Relaxed structures: I4/mcm Mo5Si3(101) on P63mc AlN(11-20)

1 cell of Mo5Si3(101) on 2 of AlN(11-20), with [11-1] along [1-101]; the film is strained by +3.2% and −0.6% in the plane and −0.7% along its normal. The learned potential PET-MAD placed the film on the substrate, for up to three pairs of terminations. DFT then relaxed up to 6 Å on each side of the interface, with the rest of the substrate held and the rest of the film rigid, and the same atoms of each slab alone.

The interface (48 Al, 30 Mo, 48 N and 18 Si atoms), relaxed in r2SCAN+rVV10:
144
Lattice="4.9718 5.3721 0 -4.9718 5.3721 0 0 0 44.8" pbc="T T F"
N 0.623 4.478 7.26
N -1.865 6.269 7.259
N 3.107 6.269 7.259
N 0.623 9.85 7.26
Al -0.102 0.734 7.43
Al -2.587 4.64 7.427
Al 2.385 4.64 7.427
Al -0.103 6.106 7.43
Al 0.001 3.568 8.741
Al -2.484 7.176 8.742
Al 2.488 7.176 8.742
Al 0.001 8.94 8.741
N 0.591 1.79 8.78
N -1.895 3.582 8.778
N 3.077 3.582 8.778
N 0.591 7.162 8.78
N 0.577 4.468 10.335
N -1.909 6.277 10.335
N 3.063 6.277 10.335
N 0.577 9.84 10.335
Al -0.009 0.891 10.354
Al -2.494 4.482 10.353
Al 2.478 4.482 10.353
Al -0.009 6.263 10.354
N 0.582 1.79 11.887
N -1.904 3.582 11.887
Al -0.009 3.579 11.889
N 3.068 3.582 11.887
Al -2.494 7.166 11.889
N 0.582 7.162 11.887
Al 2.477 7.166 11.889
Al -0.009 8.951 11.889
Al -0.008 0.895 13.436
Al -2.494 4.477 13.436
N 0.58 4.477 13.436
Al 2.478 4.477 13.436
N -1.906 6.267 13.436
Al -0.008 6.267 13.436
N 3.066 6.267 13.436
N 0.58 9.849 13.436
N 0.58 1.791 14.987
N -1.906 3.581 14.987
Al -0.008 3.581 14.987
N 3.066 3.581 14.987
Al -2.494 7.163 14.987
N 0.58 7.163 14.987
Al 2.478 7.163 14.987
Al -0.008 8.954 14.987
Al -0.008 0.895 16.537
Al -2.494 4.477 16.537
N 0.58 4.477 16.537
Al 2.478 4.477 16.537
N -1.906 6.267 16.537
Al -0.008 6.267 16.537
N 3.066 6.267 16.537
N 0.58 9.849 16.537
N 0.58 1.791 18.088
N -1.906 3.581 18.088
Al -0.008 3.581 18.088
N 3.066 3.581 18.088
Al -2.494 7.163 18.088
N 0.58 7.163 18.088
Al 2.478 7.163 18.088
Al -0.008 8.954 18.088
Al -2.493 4.479 19.638
N 0.579 4.482 19.626
Al 2.474 4.481 19.616
N 0.584 9.854 19.633
Al -0.008 0.899 19.651
N -1.905 6.268 19.652
Al -0.007 6.274 19.657
N 3.061 6.275 19.651
N 3.075 3.573 21.137
N 0.581 1.788 21.217
N -1.909 3.584 21.188
Al -0.02 3.578 21.159
Al -2.49 7.155 21.212
N 0.574 7.169 21.234
Al 2.477 7.173 21.214
Al -0.005 8.96 21.174
Al 2.456 4.51 22.628
N 0.587 4.515 22.661
N 0.611 9.862 22.724
Al -0.006 0.907 22.804
Al -2.476 4.447 22.77
N -1.893 6.236 22.792
Al -0.009 6.278 22.814
N 3.069 6.26 22.757
N 3.079 3.545 24.039
N -1.836 3.442 24.21
Al 0.069 3.58 24.178
Al -0.065 8.948 24.169
N 0.643 1.823 24.298
Al -2.506 7.196 24.276
Al 2.473 7.02 24.399
N 0.569 7.152 24.431
Mo 2.728 4.334 25.916
Si -1.687 3.635 26.028
Mo 0.293 5.517 26.157
Si -4.919 5.347 26.353
Mo 0.732 8.229 26.521
Mo 0.721 2.458 26.584
Si -1.705 7.376 26.86
Mo 2.87 6.648 27.166
Mo -2.741 5.247 27.777
Si 1.621 4.519 28.235
Mo 0.008 6.454 28.498
Mo -0.835 9.396 28.514
Si 0.025 1.059 28.58
Mo -0.729 3.573 28.698
Si 1.682 8.461 28.964
Mo -2.748 7.691 29.306
Mo 2.753 6.385 30.033
Si -1.66 5.571 30.331
Mo -4.157 5.092 30.631
Si 0.02 2.19 30.73
Mo -0.004 7.548 30.713
Mo 0.793 4.672 30.843
Si 3.297 4.176 31.095
Mo -2.219 3.389 31.483
Mo -2.721 7.452 32.148
Si 1.707 6.662 32.532
Mo -0.748 0.811 32.789
Si 0.01 3.303 32.87
Mo 0.032 8.661 32.888
Mo -0.759 5.771 33.001
Si -3.279 5.279 33.265
Mo 2.259 4.461 33.651
Mo -2.207 3.195 34.272
Si -1.658 7.737 34.678
Mo 0.754 1.906 34.881
Si 0.019 4.426 35.027
Mo 0.04 9.762 35.109
Mo 0.788 6.853 35.172
Si 3.317 6.332 35.295
Mo -2.194 5.555 35.874
Mo 2.198 4.233 36.424
Mo -0.738 2.946 36.863
Si 1.669 8.931 37.01
Mo -0.686 7.843 37.106
Mo -0.137 0.158 37.242
Si 1.656 1.944 37.393
Si -0.027 5.394 37.371
Mo 2.266 6.55 37.588

The strained slab of I4/mcm Mo5Si3(101) alone (30 Mo and 18 Si atoms), relaxed in r2SCAN+rVV10:
48
Lattice="4.9718 5.3721 0 -4.9718 5.3721 0 0 0 25.6" pbc="T T F"
Mo 2.631 4.375 6.977
Si -1.644 3.55 7.169
Si -4.933 5.382 7.244
Mo 0.165 5.366 7.296
Mo 0.782 8.284 7.519
Mo 0.69 2.514 7.735
Si -1.683 7.383 7.657
Mo 2.81 6.6 8.164
Mo -2.758 5.327 8.779
Si 1.619 4.524 9.273
Mo -0.014 6.475 9.465
Mo -0.851 9.364 9.461
Si 0.003 1.023 9.575
Mo -0.756 3.572 9.703
Si 1.664 8.472 9.93
Mo -2.711 7.697 10.309
Mo 2.741 6.388 11.002
Si -1.647 5.579 11.324
Mo -4.133 5.086 11.626
Si 0.023 2.178 11.72
Mo 0.004 7.554 11.708
Mo 0.783 4.676 11.845
Si 3.292 4.175 12.083
Mo -2.225 3.388 12.472
Mo -2.727 7.452 13.136
Si 1.702 6.661 13.521
Mo 4.218 6.182 13.778
Si 0.004 3.302 13.858
Mo 0.027 8.66 13.876
Mo -0.765 5.77 13.99
Si -3.284 5.279 14.254
Mo 2.254 4.46 14.64
Mo -2.213 3.194 15.261
Si -1.663 7.736 15.667
Mo 0.749 1.905 15.869
Si 0.014 4.425 16.015
Mo 0.034 9.761 16.098
Mo 0.783 6.853 16.16
Si 3.312 6.331 16.284
Mo -2.199 5.554 16.863
Mo 2.192 4.233 17.413
Mo -0.744 2.946 17.852
Si 1.664 8.93 17.998
Mo -0.691 7.842 18.095
Mo -0.142 0.157 18.231
Si 1.65 1.943 18.381
Si -0.032 5.393 18.359
Mo 2.26 6.549 18.577

The interface (48 Al, 30 Mo, 48 N and 18 Si atoms), relaxed in r2SCAN+rVV10:
144
Lattice="4.9718 5.3721 0 -4.9718 5.3721 0 0 0 44.8" pbc="T T F"
N 0.623 4.478 7.203
N -1.865 6.269 7.202
N 3.107 6.269 7.202
N 0.623 9.85 7.203
Al -0.102 0.734 7.373
Al -2.587 4.64 7.37
Al 2.385 4.64 7.37
Al -0.103 6.106 7.373
N 0.591 1.79 8.723
N -1.895 3.582 8.721
Al 0.001 3.568 8.684
N 3.077 3.582 8.721
Al -2.484 7.176 8.685
N 0.591 7.162 8.723
Al 2.488 7.176 8.685
Al 0.001 8.94 8.684
Al -0.009 0.891 10.297
Al -2.494 4.482 10.296
N 0.577 4.468 10.277
Al 2.478 4.482 10.296
N -1.909 6.277 10.278
Al -0.009 6.263 10.297
N 3.063 6.277 10.278
N 0.577 9.84 10.277
N 0.582 1.79 11.83
N -1.904 3.582 11.83
Al -0.009 3.579 11.832
N 3.068 3.582 11.83
Al -2.494 7.166 11.832
N 0.582 7.162 11.83
Al 2.477 7.166 11.832
Al -0.009 8.951 11.832
Al -0.008 0.895 13.379
Al -2.494 4.477 13.379
N 0.58 4.477 13.379
Al 2.478 4.477 13.379
N -1.906 6.267 13.379
Al -0.008 6.267 13.379
N 3.066 6.267 13.379
N 0.58 9.849 13.379
N 0.58 1.791 14.93
N -1.906 3.581 14.93
Al -0.008 3.581 14.93
N 3.066 3.581 14.93
Al -2.494 7.163 14.93
N 0.58 7.163 14.93
Al 2.478 7.163 14.93
Al -0.008 8.954 14.93
Al -0.008 0.895 16.48
Al -2.494 4.477 16.48
N 0.58 4.477 16.48
Al 2.478 4.477 16.48
N -1.906 6.267 16.48
Al -0.008 6.267 16.48
N 3.066 6.267 16.48
N 0.58 9.849 16.48
N 0.58 1.791 18.031
N -1.906 3.581 18.031
Al -0.008 3.581 18.031
N 3.066 3.581 18.031
Al -2.494 7.163 18.031
N 0.58 7.163 18.031
Al 2.478 7.163 18.031
Al -0.008 8.954 18.031
Al -0.013 0.895 19.595
Al -2.498 4.476 19.557
N 0.583 4.478 19.578
Al 2.474 4.476 19.572
N -1.904 6.266 19.592
Al -0.001 6.269 19.609
N 3.059 6.266 19.595
N 0.578 9.846 19.583
N -1.892 3.56 21.066
Al 0.001 3.573 21.125
N 3.06 3.57 21.108
Al -2.496 7.157 21.145
Al -0.023 8.944 21.129
N 0.58 1.776 21.156
N 0.572 7.155 21.195
Al 2.476 7.152 21.167
Al -2.506 4.453 22.558
Al 2.47 4.49 22.641
Al -0.014 0.898 22.745
N 0.593 4.486 22.66
N -1.892 6.229 22.727
N 3.072 6.245 22.723
N 0.596 9.854 22.665
Al 0.016 6.257 22.806
N -1.934 3.469 24.01
N 3.178 3.548 24.055
N 0.601 1.865 24.204
Al -0.021 3.591 24.204
Al -2.542 7.247 24.184
Al 0.057 8.892 24.178
Al 2.519 7.044 24.367
N 0.647 7.108 24.391
Mo -2.301 4.892 25.406
Mo 2.916 3.989 26.032
Mo 0.173 5.205 26.328
Si 0.255 10.387 26.465
Mo 0.948 2.09 26.566
Mo 0.873 7.936 26.592
Si -1.43 3.092 26.654
Si -1.527 7.052 26.9
Mo 2.982 6.188 27.28
Mo -2.527 4.978 28.113
Si 1.782 4.183 28.372
Mo -0.631 9.065 28.645
Si 0.206 0.774 28.697
Mo 0.2 6.157 28.695
Mo -0.516 3.242 28.918
Si 1.872 8.118 29.097
Mo -2.535 7.389 29.463
Mo 2.949 6.044 30.196
Si -1.444 5.284 30.567
Mo -3.97 4.783 30.788
Si 0.22 1.868 30.903
Mo 0.223 7.243 30.904
Mo 0.985 4.339 31.011
Si 3.503 3.86 31.267
Mo -2.014 3.073 31.656
Mo -2.516 7.137 32.32
Si 1.913 6.346 32.705
Si 0.216 2.978 33.043
Mo 4.427 5.858 32.968
Mo 0.226 8.339 33.053
Mo -0.547 5.446 33.165
Si -3.055 4.94 33.407
Mo 2.466 4.145 33.835
Mo -1.999 2.841 34.483
Si -1.459 7.416 34.865
Mo 0.986 1.596 35.051
Si 0.209 4.112 35.189
Mo 0.273 9.471 35.243
Mo 0.974 6.537 35.317
Si 3.511 6.027 35.643
Mo -2.003 5.207 36.03
Mo 2.388 3.912 36.509
Si 1.981 8.441 37.023
Mo -0.366 2.623 37.052
Mo -0.472 7.582 37.247
Mo -4.689 5.195 37.332
Si 0.239 5.136 37.439
Si -2.997 7.023 37.566

The strained slab of I4/mcm Mo5Si3(101) alone (30 Mo and 18 Si atoms), relaxed in r2SCAN+rVV10:
48
Lattice="4.9718 5.3721 0 -4.9718 5.3721 0 0 0 25.6" pbc="T T F"
Mo -2.593 5.002 6.857
Mo 2.653 3.775 7.285
Si -1.373 2.893 7.43
Si 0.017 10.227 7.552
Mo 0.254 4.849 7.686
Mo 1.046 7.813 7.881
Mo 1.011 1.885 8.03
Si -1.374 6.9 8.034
Mo 2.946 6.103 8.545
Mo -2.521 4.77 9.251
Si 1.832 3.986 9.638
Mo -0.615 8.85 9.828
Si 0.165 0.536 9.937
Mo 0.168 5.914 9.902
Mo -0.576 3.043 10.11
Si 1.836 7.921 10.32
Mo -2.553 7.164 10.68
Mo 2.911 5.849 11.401
Si -1.48 5.088 11.777
Mo -4.005 4.573 12.009
Si 0.18 1.67 12.111
Mo 0.184 7.045 12.112
Mo 0.946 4.142 12.219
Si -1.508 9.035 12.475
Mo -2.053 2.875 12.863
Mo -2.555 6.939 13.528
Si 1.873 6.149 13.913
Mo 4.388 5.66 14.176
Si 0.176 2.78 14.251
Mo 0.186 8.142 14.26
Mo -0.587 5.248 14.372
Si -3.094 4.742 14.615
Mo 2.426 3.947 15.042
Mo -2.039 2.644 15.691
Si -1.498 7.218 16.073
Mo 0.947 1.398 16.258
Si 0.169 3.914 16.396
Mo 0.934 6.34 16.525
Mo 0.233 9.274 16.451
Si 3.471 5.829 16.851
Mo -2.043 5.01 17.237
Mo 2.348 3.715 17.717
Si 1.941 8.243 18.231
Mo -0.405 2.426 18.26
Mo -0.512 7.385 18.455
Mo 0.244 10.369 18.54
Si 0.2 4.939 18.647
Si -3.036 6.825 18.774

The interface (48 Al, 30 Mo, 48 N and 18 Si atoms), relaxed in r2SCAN+rVV10:
144
Lattice="4.9718 5.3721 0 -4.9718 5.3721 0 0 0 44.8" pbc="T T F"
N 0.623 4.478 7.078
N -1.865 6.269 7.077
N 3.107 6.269 7.077
N 0.623 9.85 7.078
Al -0.102 0.734 7.249
Al -2.587 4.64 7.246
Al 2.385 4.64 7.246
Al -0.103 6.106 7.249
N 0.591 1.79 8.598
N -1.895 3.582 8.596
Al 0.001 3.568 8.56
N 3.077 3.582 8.596
Al -2.484 7.176 8.561
N 0.591 7.162 8.598
Al 2.488 7.176 8.561
Al 0.001 8.94 8.56
Al -0.009 0.891 10.173
Al -2.494 4.482 10.172
N 0.577 4.468 10.153
Al 2.478 4.482 10.172
N -1.909 6.277 10.154
Al -0.009 6.263 10.173
N 3.063 6.277 10.154
N 0.577 9.84 10.153
N 0.582 1.79 11.706
N -1.904 3.582 11.705
Al -0.009 3.579 11.708
N 3.068 3.582 11.705
Al -2.494 7.166 11.708
N 0.582 7.162 11.706
Al 2.477 7.166 11.708
Al -0.009 8.951 11.708
Al -0.008 0.895 13.255
Al -2.494 4.477 13.255
N 0.58 4.477 13.255
Al 2.478 4.477 13.255
N -1.906 6.267 13.255
Al -0.008 6.267 13.255
N 3.066 6.267 13.255
N 0.58 9.849 13.255
N 0.58 1.791 14.805
N -1.906 3.581 14.805
Al -0.008 3.581 14.805
N 3.066 3.581 14.805
Al -2.494 7.163 14.805
N 0.58 7.163 14.805
Al 2.478 7.163 14.805
Al -0.008 8.954 14.805
Al -0.008 0.895 16.356
Al -2.494 4.477 16.356
N 0.58 4.477 16.356
Al 2.478 4.477 16.356
N -1.906 6.267 16.356
Al -0.008 6.267 16.356
N 3.066 6.267 16.356
N 0.58 9.849 16.356
N 0.58 1.791 17.907
N -1.906 3.581 17.907
Al -0.008 3.581 17.907
N 3.066 3.581 17.907
Al -2.494 7.163 17.907
N 0.58 7.163 17.907
Al 2.478 7.163 17.907
Al -0.008 8.954 17.907
Al -0.01 0.895 19.457
Al -2.493 4.48 19.454
N 0.582 4.478 19.452
Al 2.478 4.478 19.46
N -1.907 6.273 19.472
Al -0.009 6.268 19.464
N 3.062 6.271 19.467
N 0.581 9.848 19.451
N 0.577 1.781 21.01
N -1.901 3.586 20.997
Al -0.006 3.572 20.991
N 3.069 3.587 21.009
Al -2.495 7.169 21.037
N 0.573 7.156 21.031
Al 2.475 7.166 21.029
Al -0.014 8.943 20.987
Al -2.482 4.497 22.546
N 0.62 4.485 22.522
N 0.601 9.843 22.524
Al -0.036 0.875 22.557
Al 2.498 4.482 22.582
Al -0.019 6.239 22.578
N -1.908 6.276 22.609
N 3.047 6.272 22.59
Al 0.025 3.521 23.974
N 3.128 3.512 24.042
N -1.824 3.591 24
Al 0.005 8.904 23.997
N 0.564 1.768 24.057
N 0.575 7.102 24.164
Al -2.55 7.15 24.194
Al 2.519 7.179 24.209
Si -0.228 6.728 25.807
Mo -0.443 1.231 25.948
Mo -1.4 4.298 26.014
Si -3.854 4.746 26.051
Mo 3.522 3.959 26.154
Si 1.06 3.566 26.465
Mo 1.793 7.917 27.05
Mo -2.55 6.689 27.209
Si 2.873 5.831 27.837
Mo -0.467 2.439 28.121
Mo 0.311 5.527 28.056
Si -0.517 7.917 28.108
Mo 0.29 10.339 28.387
Si -2.13 4.538 28.57
Mo 2.237 3.703 28.904
Mo 1.778 7.798 29.689
Si 1.2 1.618 29.937
Mo -1.267 6.518 30.178
Mo -0.457 3.589 30.325
Si -0.482 8.962 30.347
Mo 3.717 6.088 30.471
Si 1.182 5.574 30.68
Mo -3.196 4.815 31.085
Mo 2.278 3.506 31.75
Si -2.151 2.716 32.135
Mo 0.305 7.609 32.392
Mo -0.463 4.709 32.497
Si -0.46 10.083 32.498
Mo 0.312 1.815 32.603
Si -2.117 6.683 32.818
Mo 2.277 5.896 33.243
Mo -3.204 4.622 33.872
Si 1.215 3.814 34.282
Mo -1.196 8.694 34.512
Mo -0.473 5.83 34.707
Si 4.514 5.832 34.652
Mo -1.201 2.907 34.789
Si 1.222 7.778 34.923
Mo -3.143 6.972 35.367
Mo 2.283 5.673 36.005
Mo 0.427 9.812 36.537
Si -1.959 4.891 36.617
Mo 0.368 3.82 36.776
Mo -0.38 6.984 36.874
Si -0.575 1.452 36.993
Si 2.962 3.52 37.144
Mo 2.132 8.007 37.282
Mo -3.195 6.78 37.777

The strained slab of I4/mcm Mo5Si3(101) alone (30 Mo and 18 Si atoms), relaxed in r2SCAN+rVV10:
48
Lattice="4.9718 5.3721 0 -4.9718 5.3721 0 0 0 25.6" pbc="T T F"
Si -3.843 4.927 6.781
Mo -0.619 1.367 7.016
Si -0.591 6.761 6.959
Mo -1.379 4.297 7.15
Si 1.147 3.512 7.325
Mo -1.221 9.322 7.341
Mo 1.496 8.057 7.878
Mo -2.846 6.739 8.405
Si 2.669 5.956 8.719
Mo -0.577 2.51 9.08
Mo 0.169 5.434 9.097
Si -0.641 7.834 9.192
Mo 0.138 10.354 9.328
Si -2.303 4.526 9.555
Mo 2.121 3.783 9.864
Mo 1.613 7.814 10.617
Si 1.045 1.662 10.957
Mo -1.454 6.539 11.229
Mo -0.626 3.615 11.327
Si -0.635 8.994 11.338
Mo 3.569 6.1 11.415
Si 1.03 5.605 11.69
Mo -3.358 4.824 12.078
Mo 2.116 3.516 12.742
Si -2.313 2.726 13.127
Mo 0.143 7.619 13.384
Mo -0.625 4.719 13.489
Si 4.35 4.72 13.49
Mo 0.15 1.825 13.595
Si -2.279 6.693 13.81
Mo 2.115 5.906 14.235
Mo -3.366 4.631 14.864
Si 1.053 3.823 15.274
Mo -1.358 8.704 15.505
Si 4.353 5.842 15.644
Mo -0.636 5.84 15.699
Mo -1.363 2.917 15.781
Si 1.06 7.788 15.916
Mo -3.305 6.982 16.36
Mo 2.121 5.683 16.997
Mo 0.265 9.822 17.53
Si -2.121 4.901 17.61
Mo 0.206 3.83 17.768
Mo -0.542 6.994 17.866
Si -0.737 1.462 17.986
Si 2.8 3.53 18.137
Mo 1.97 8.017 18.274
Mo -3.357 6.79 18.77
